Relaxed surfaces of Al2SiSe (I-42d)

Miller indices refer to the conventional cell with roughly a = 5.7 Å, c = 11.6 Å. A slab's termination, or an adsorbate's site, needn't be the most stable one. Unless it was free, the lattice is the bulk crystal's, which may come from another functional.

A (110) slab (12 Al, 6 Se and 6 Si atoms), relaxed in r2SCAN:
24
Lattice="7.0343 0 0 -2.4117 6.608 0 0 0 24.1636" pbc="T T F"
Si 2.477 3.291 6.628
Se 6.98 0.006 7.042
Al 0.474 2.346 7.522
Al 2.377 5.503 7.581
Al 3.331 2.481 8.753
Se 5.769 3.334 9.006
Si 3.396 0.086 9.12
Al -1.284 5.879 9.117
Se 2.241 3.374 10.997
Si 6.954 0.02 11.08
Al 2.223 5.932 11.064
Al -0.122 2.446 11.156
Al -1.328 5.75 13.007
Al 3.429 2.628 13.1
Si 5.748 3.324 13.083
Se 3.447 0.07 13.167
Al -0.078 2.575 15.047
Si 2.19 3.39 15.044
Se 6.975 0.03 15.158
Al 2.125 5.785 15.411
Al 3.583 2.199 16.583
Al -0.732 5.65 16.642
Se 5.775 3.31 17.122
Si 1.271 6.595 17.535

A (102) slab (24 Al, 12 Se and 12 Si atoms), relaxed in r2SCAN:
48
Lattice="5.7024 0 0 0 16.216 0 0 0 24.2185" pbc="T T F"
Si 2.968 10.118 6.593
Si 3.056 6.075 6.664
Se 2.832 14.242 7.03
Se 2.843 2.064 7.062
Al 1.901 8.118 7.401
Al 1.711 11.94 7.509
Al 1.84 4.295 7.624
Al 1.69 0.019 7.717
Al 4.168 10.159 8.678
Al 3.96 6.13 8.921
Se 5.631 8.091 9.045
Si 5.572 12.118 9.018
Al 4.318 14.17 9.013
Si 5.529 0.035 9.16
Al 4.186 2.039 9.202
Se 5.611 4.094 9.154
Si 2.781 6.114 11.048
Se 2.771 10.128 10.993
Al 1.214 12.118 11.044
Al 1.336 0.118 11.084
Si 2.755 2.076 11.149
Se 2.75 14.199 11.062
Al 1.44 4.111 11.229
Al 1.31 8.037 11.184
Al 4.161 6.217 13.034
Al 4.291 10.143 12.99
Si 5.607 12.179 13.07
Al 4.187 14.136 13.134
Se 5.601 0.056 13.157
Al 4.065 2.136 13.174
Se 5.622 4.127 13.225
Si 5.633 8.14 13.171
Al 1.335 12.216 15.017
Se 2.76 10.16 15.064
Si 2.678 14.22 15.058
Al 1.466 0.084 15.206
Si 2.721 2.137 15.2
Se 2.78 6.163 15.173
Al 1.108 8.124 15.298
Al 1.317 4.095 15.54
Al 4.541 14.236 16.502
Al 4.691 9.959 16.594
Al 4.563 2.314 16.71
Al 4.752 6.137 16.818
Se 5.683 0.012 17.188
Se 5.694 12.191 17.156
Si 0.117 4.136 17.626
Si 0.205 8.179 17.555

A (101) slab (12 Al, 6 Se and 6 Si atoms), relaxed in r2SCAN with the first 10 atoms held:
24
Lattice="5.7024 0 0 -2.8512 6.4306 0 0 0 28.5113" pbc="T T F"
Al -1.426 4.613 11.329
Se 0 2.638 12.071
Al 4.161 0.714 12.71
Se 2.851 5.221 13.349
Al 1.426 3.246 14.091
Si 2.851 1.374 14.627
Al -1.31 5.881 15.266
Si 0 3.957 15.905
Al 4.277 2.085 16.44
Se 0 0.11 17.182
Se 0.177 5.128 6.955
Se 0.036 1.347 8.178
Al -1.005 3.538 8.156
Al 1.416 5.864 8.866
Si 2.783 3.933 9.549
Al 1.533 1.906 10.05
Si 2.881 0.031 10.803
Al 1.311 4.641 17.796
Se 2.851 2.652 18.505
Al 1.312 0.723 19.276
Si -0.125 5.205 19.711
Al -0.947 2.96 20.108
Al 1.526 6.428 20.856
Si 0.372 1.472 21.443

A (103) slab (32 Al, 16 Se and 16 Si atoms), relaxed in r2SCAN:
64
Lattice="5.7024 0 0 0 20.6287 0 0 0 26.6665" pbc="T T F"
Si 0.22 11.157 7.008
Si 3.918 1.768 7.395
Al 5.201 9.039 7.842
Se 2.697 5.339 8.091
Se 0.012 15.102 8.13
Al 4.616 12.771 8.221
Al 1.993 3.01 8.301
Al 1.11 7.124 8.805
Se 5.69 19.049 8.85
Al 1.48 10.919 9.057
Al 4.542 16.935 9.143
Al 4.121 0.327 9.217
Si 5.431 2.664 9.243
Se 2.937 8.866 9.16
Si 2.808 12.776 9.791
Al 4.194 4.704 10.003
Al 1.472 14.749 10.1
Si 2.678 16.772 10.584
Si 5.548 6.527 10.766
Al 1.283 18.71 10.955
Se 2.658 0.146 11.22
Al 4.142 8.393 11.308
Al 0.922 2.119 11.388
Se 5.64 10.431 11.415
Al 4.081 12.338 11.808
Se 2.614 4.057 11.945
Se 5.616 14.377 12.138
Al 4.183 16.461 12.488
Al 1.254 6.134 12.642
Si 5.581 18.385 12.882
Si 2.657 8.031 13.187
Al 4.206 20.354 13.247
Al 1.354 10.041 13.419
Si 5.509 1.735 13.48
Si 2.73 12.009 13.785
Al 4.105 3.632 14.025
Al 1.331 13.933 14.179
Se 2.764 16.017 14.529
Se 5.465 5.709 14.722
Al 1.23 18.057 14.859
Al 3.773 7.647 15.279
Se 2.789 19.964 15.251
Al 1.291 1.373 15.359
Se 5.509 9.62 15.446
Al 4.134 11.684 15.712
Si 2.697 3.238 15.901
Si 5.53 13.623 16.083
Al 4.323 15.646 16.567
Al 1.342 5.062 16.664
Si 5.659 17.619 16.875
Si 2.58 7.102 17.423
Al 1.27 9.438 17.45
Se 0.086 0.899 17.507
Al 1.691 13.46 17.524
Al 4.331 19.475 17.61
Se 2.839 11.346 17.817
Al 3.961 2.641 17.862
Al 4.844 6.756 18.366
Al 1.764 17.624 18.446
Se 2.863 15.292 18.536
Se 5.548 4.427 18.576
Al 2.349 0.727 18.825
Si 1.067 7.998 19.271
Si 3.071 19.237 19.658

A (211) slab (20 Al, 10 Se and 10 Si atoms), relaxed in r2SCAN with the first 14 atoms held:
40
Lattice="7.0343 0 0 0.1004 10.7007 0 0 0 25.9578" pbc="T T F"
Al 4.752 10.039 10.956
Si 5.929 5.361 11.317
Al 3.639 6.095 11.528
Si 4.723 1.541 11.94
Al 2.433 2.213 12.302
Se 3.618 8.422 12.562
Al 1.234 9.218 12.974
Se 2.412 4.602 13.185
Al 7.063 5.459 13.446
Si 1.206 0.781 13.807
Al 5.951 1.515 14.018
Si 0.1 7.662 14.43
Al 4.845 8.334 14.792
Se 5.929 3.842 15.052
Si 6.935 9.976 6.859
Se 6.202 7.637 7.534
Al 4.987 0.475 7.86
Se 4.853 2.952 8.095
Al 3.963 7.721 8.416
Si 3.38 9.942 8.924
Al 1.053 10.504 8.973
Al 2.828 3.76 9.091
Si 2.428 6.099 9.365
Al 0.089 6.829 9.736
Se 1.153 2.224 9.97
Al 5.836 3.102 10.456
Se 7.099 9.119 10.785
Al 3.602 4.659 15.543
Se 4.72 0.025 15.6
Al 2.314 0.817 15.966
Si 3.644 6.937 16.379
Al 1.342 7.647 16.552
Si 2.285 3.099 16.881
Al 7.001 3.678 17.52
Se 1.493 9.908 17.566
Al 5.398 7.807 17.827
Al 6.129 10.478 17.881
Se 0.136 6.178 18.236
Al 4.078 2.591 18.344
Si 6.149 1.967 19.16
